Relaxed structures from a DFT study of these cases:
- an O vacancy near the interface of amorphous Al2O3 on amorphous InGaZnO4
- an O vacancy with added 2 H near the interface of amorphous Al2O3 on amorphous InGaZnO4

They can include metastable forms and reference structures, such as a clean host or a free molecule. Learned potentials proposed many of the starting structures, and made any amorphous part.

A periodic cell (Al52Ga20In20O158Zn20), relaxed in r2SCAN:
270
Lattice="11 0 0 0 11 0 0 0 25.6374" pbc="T T T"
Ga 8.348 3.72 0.138
O 0.286 9.892 0.217
In 2.629 3.921 0.499
O 7.587 9.271 0.456
O 5.655 7.174 0.643
Zn 3.631 0.47 0.701
O 9.027 5.304 0.978
Ga 5.7 5.28 1.058
In 10.995 6.078 1.096
In 3.572 7.5 1.122
O 1.387 7.687 1.116
In 9.518 8.975 1.063
O 5.826 3.244 1.166
O 3.847 5.373 1.398
O 9.068 2.675 1.546
O 3.044 2.167 1.634
Zn 10.967 2.875 1.584
O 3.315 9.708 1.631
O 0.383 0.936 1.706
Zn 1.454 9.629 1.823
Zn 6.9 10.282 1.892
O 5.357 0.312 2.205
O 0.915 4.438 2.188
Ga 5.755 2.062 2.495
O 9.703 7.441 2.555
O 8.805 10.434 2.611
Zn 8.482 5.687 2.799
O 6.442 5.582 2.862
Ga 10.384 0.295 3.069
O 4.387 7.709 3.159
Ga 2.854 1.982 3.426
Zn 8.765 2.836 3.418
O 0.398 9.692 3.495
In 4.285 9.876 3.53
O 7.103 1.905 3.77
O 1.173 6.692 3.752
O 4.602 2.668 3.87
Zn 5.014 4.691 3.949
O 6.39 9.501 3.928
Ga 1.341 4.822 3.965
Ga 10.803 7.896 3.974
O 2.91 0.337 4.218
O 9.254 4.509 4.204
In 6.186 7.383 4.229
O 9.925 1.425 4.423
O 1.611 2.926 4.359
Zn 2.991 7.069 4.36
In 7.777 0.03 4.583
O 3.216 5.118 4.584
Zn 1.608 10.095 5.009
O 7.985 6.984 5.134
O 3.069 8.827 5.191
Ga 5.71 2.364 5.465
O 6.189 4.172 5.506
Zn 0.041 2.714 5.604
O 10.767 8.067 5.782
O 0.778 4.774 5.858
In 8.264 5.016 5.925
O 8.971 10.137 5.976
O 6.65 0.926 6.12
O 5.154 6.823 6.059
In 2.738 3.916 6.316
O 4.132 2.234 6.545
Zn 0.347 6.425 6.691
In 8.79 8.191 6.756
O 1.031 10.632 6.791
Zn 2.792 0.803 7.05
In 4.003 8.229 6.995
O 9.731 2.463 7.134
O 1.464 2.412 7.153
In 10.019 0.35 7.285
Zn 5.635 5.324 7.315
O 9.481 6.219 7.398
O 4.268 10.32 7.39
O 1.887 7.498 7.597
O 7.453 4.425 7.77
O 7.031 8.781 7.843
Ga 0.949 9.084 7.823
O 3.965 4.451 7.949
In 6.404 10.819 7.864
In 8.044 2.561 8.545
Ga 4.351 2.674 8.492
O 10.22 8.915 8.478
O 8.367 0.357 8.608
O 6.032 1.899 8.668
In 0.252 3.058 8.752
Zn 8.548 5.524 9.007
O 3.3 1.124 9.074
O 4.248 8.261 9.12
O 5.93 6.039 9.238
O 10.875 0.991 9.334
O 1.982 9.662 9.337
Ga 3.885 10.154 9.293
O 9.473 3.842 9.635
Zn 2.279 7.523 9.596
In 6.343 8.076 9.676
Zn 1.605 0.47 9.963
O 1.661 3.901 9.998
O 5.64 10.427 9.988
Ga 10.012 7.961 10.095
O 8.344 7.085 10.209
Ga 4.709 5.239 10.333
O 4.503 3.373 10.355
O 0.489 6.941 10.397
In 9.31 0.248 10.578
Zn 5.959 1.476 10.597
O 7.902 1.818 10.732
O 3.204 6.338 10.783
Ga 2.84 2.987 11.166
O 9.769 9.371 11.314
O 2.09 1.372 11.566
In 1.226 5.342 11.616
In 9.176 3.115 11.701
O 3.451 9.324 11.776
O 5.439 5.883 12
Zn 7.515 6.39 11.988
Ga 4.257 7.473 11.963
O 5.968 8.409 11.976
Zn 5.121 10.308 12.23
O 5.16 1.233 12.298
O 0.004 3.672 12.292
O 10.093 1.024 12.493
O 8.137 4.688 12.477
O 2.829 4.172 12.551
Ga 0.91 1.24 12.944
Ga 9.848 8.927 13.124
O 8.345 7.78 13.258
Ga 2.345 9.12 13.272
Zn 4.361 4.85 13.428
O 0.593 8.283 13.405
O 3.285 7.353 13.491
O 0.593 5.63 13.639
Ga 5.971 2.022 13.7
O 7.834 2.208 13.768
Ga 6.729 8.463 13.809
O 1.552 10.754 13.828
O 5.901 3.83 14.015
O 6.316 10.224 14.043
Al 0.092 4.007 14.098
Al 7.756 4.097 14.094
O 0.855 2.397 14.327
Al 0.679 7.004 14.649
O 9.562 9.993 14.588
In 9.337 1.107 14.788
O 9.446 3.827 14.853
O 7.476 5.614 15.057
O 3.147 9.257 15.062
O 5.752 7.632 15.226
O 4.156 5.707 15.321
Al 3.676 7.531 15.309
O 5.369 1.463 15.391
O 10.242 7.279 15.617
Al 1.97 10.462 15.576
O 2.013 6.791 15.73
Al 6.227 10.94 15.664
O 3.095 3.398 15.771
Al 5.844 5.731 15.845
O 0.713 4.263 15.99
Al 8.677 6.522 16.045
Al 1.421 2.511 16.057
Al 2.489 5.056 16.052
Al 9.867 9.023 16.094
O 7.869 0.324 16.221
O 2.272 0.999 16.279
O 8.208 8.282 16.326
O 0.524 9.695 16.341
Al 4.623 2.782 16.395
O 10.537 1.888 16.482
Al 9.813 3.583 16.676
O 5.761 4.133 16.779
O 5.565 9.767 16.785
Al 6.55 8.246 16.943
O 8.085 2.832 17.24
O 8.955 5.168 17.184
O 3.995 7.686 17.276
O 6.676 6.424 17.375
Al 7.299 4.355 17.63
O 2.782 10.188 17.704
Al 7.924 1.171 17.776
O 2.552 5.22 17.823
O 4.309 1.957 17.905
Al 4.234 9.329 17.855
O 1.567 2.599 18.025
Al 2.666 1.061 18.129
Al 1.044 9.612 18.054
Al 2.77 6.888 18.314
O 10.351 3.532 18.482
O 1.406 7.963 18.513
O 10.213 9.121 18.489
O 6.505 0.552 18.63
Al 10.916 1.808 18.64
Al 1.204 4.315 18.645
O 6.799 8.536 18.713
O 0.905 0.23 18.81
O 9.35 0.836 18.756
O 0.162 5.756 18.879
Al 9.496 5.064 19.224
Al 7.252 6.819 19.152
Al 10.743 7.457 19.239
O 7.507 4.786 19.33
O 8.993 6.86 19.312
Al 5.135 1.537 19.446
O 4.605 9.375 19.636
Al 9.521 10.312 19.636
Al 6.425 10.002 19.8
O 3.388 0.899 19.877
O 3.502 6.768 19.925
O 1.95 4.248 20.319
O 0.502 1.941 20.434
O 5.998 2.866 20.372
O 5.995 6.436 20.351
O 8.042 10.188 20.507
Al 1.02 0.222 20.712
Al 6.177 4.67 20.783
Al 4.884 7.795 20.758
O 2.102 9.774 20.812
O 5.643 0.406 20.884
O 9.811 4.689 20.938
Al 2.991 5.503 21.044
O 0.162 7.508 20.955
Al 3.789 10.48 20.956
O 10.493 10.383 21.059
Al 1.366 3.014 21.471
O 6.234 8.832 21.468
O 4.413 4.609 21.625
Al 6.598 1.767 21.735
Al 1.701 8.194 21.748
Al 0.099 5.804 21.793
O 3.648 8.29 22
O 1.871 6.32 22.125
Al 7.643 9.633 22.136
O 8.278 2.32 22.193
O 7.22 4.858 22.285
Al 8.898 4.156 22.389
O 1.061 0.474 22.527
O 2.741 2.451 22.502
O 0.548 4.035 22.61
O 3.928 10.925 22.746
Al 4.168 3.405 22.912
Al 10.658 10.249 22.852
O 9.838 6.023 23.015
O 9.105 9.092 22.975
O 7.121 0.137 23.082
O 5.62 2.428 23.056
Al 2.533 0.846 23.333
O 0.814 8.868 23.253
O 5.093 6.517 23.54
Al 4.188 7.967 23.636
Al 6.617 5.777 23.691
Al 9.314 7.48 23.738
Al 8.482 1.424 23.761
Al 5.408 10.882 23.778
O 9.98 0.487 24.133
O 9.386 3.691 24.124
O 7.619 7.189 24.174
Al 0.149 3.921 24.29
O 5.429 9.165 24.265
O 4.109 3.561 24.666
O 2.871 8.053 24.771
O 2.161 0.493 24.982
O 7.502 2.142 25.02
Al 5.731 2.622 25.011
Al 1.091 8.384 24.984
O 5.092 0.915 25.134
O 6.699 4.698 25.111
O 1.084 5.106 25.194
O 10.321 7.639 25.194
Al 6.565 8.174 25.204
O 0.58 2.548 25.308
Al 0.441 0.731 25.46
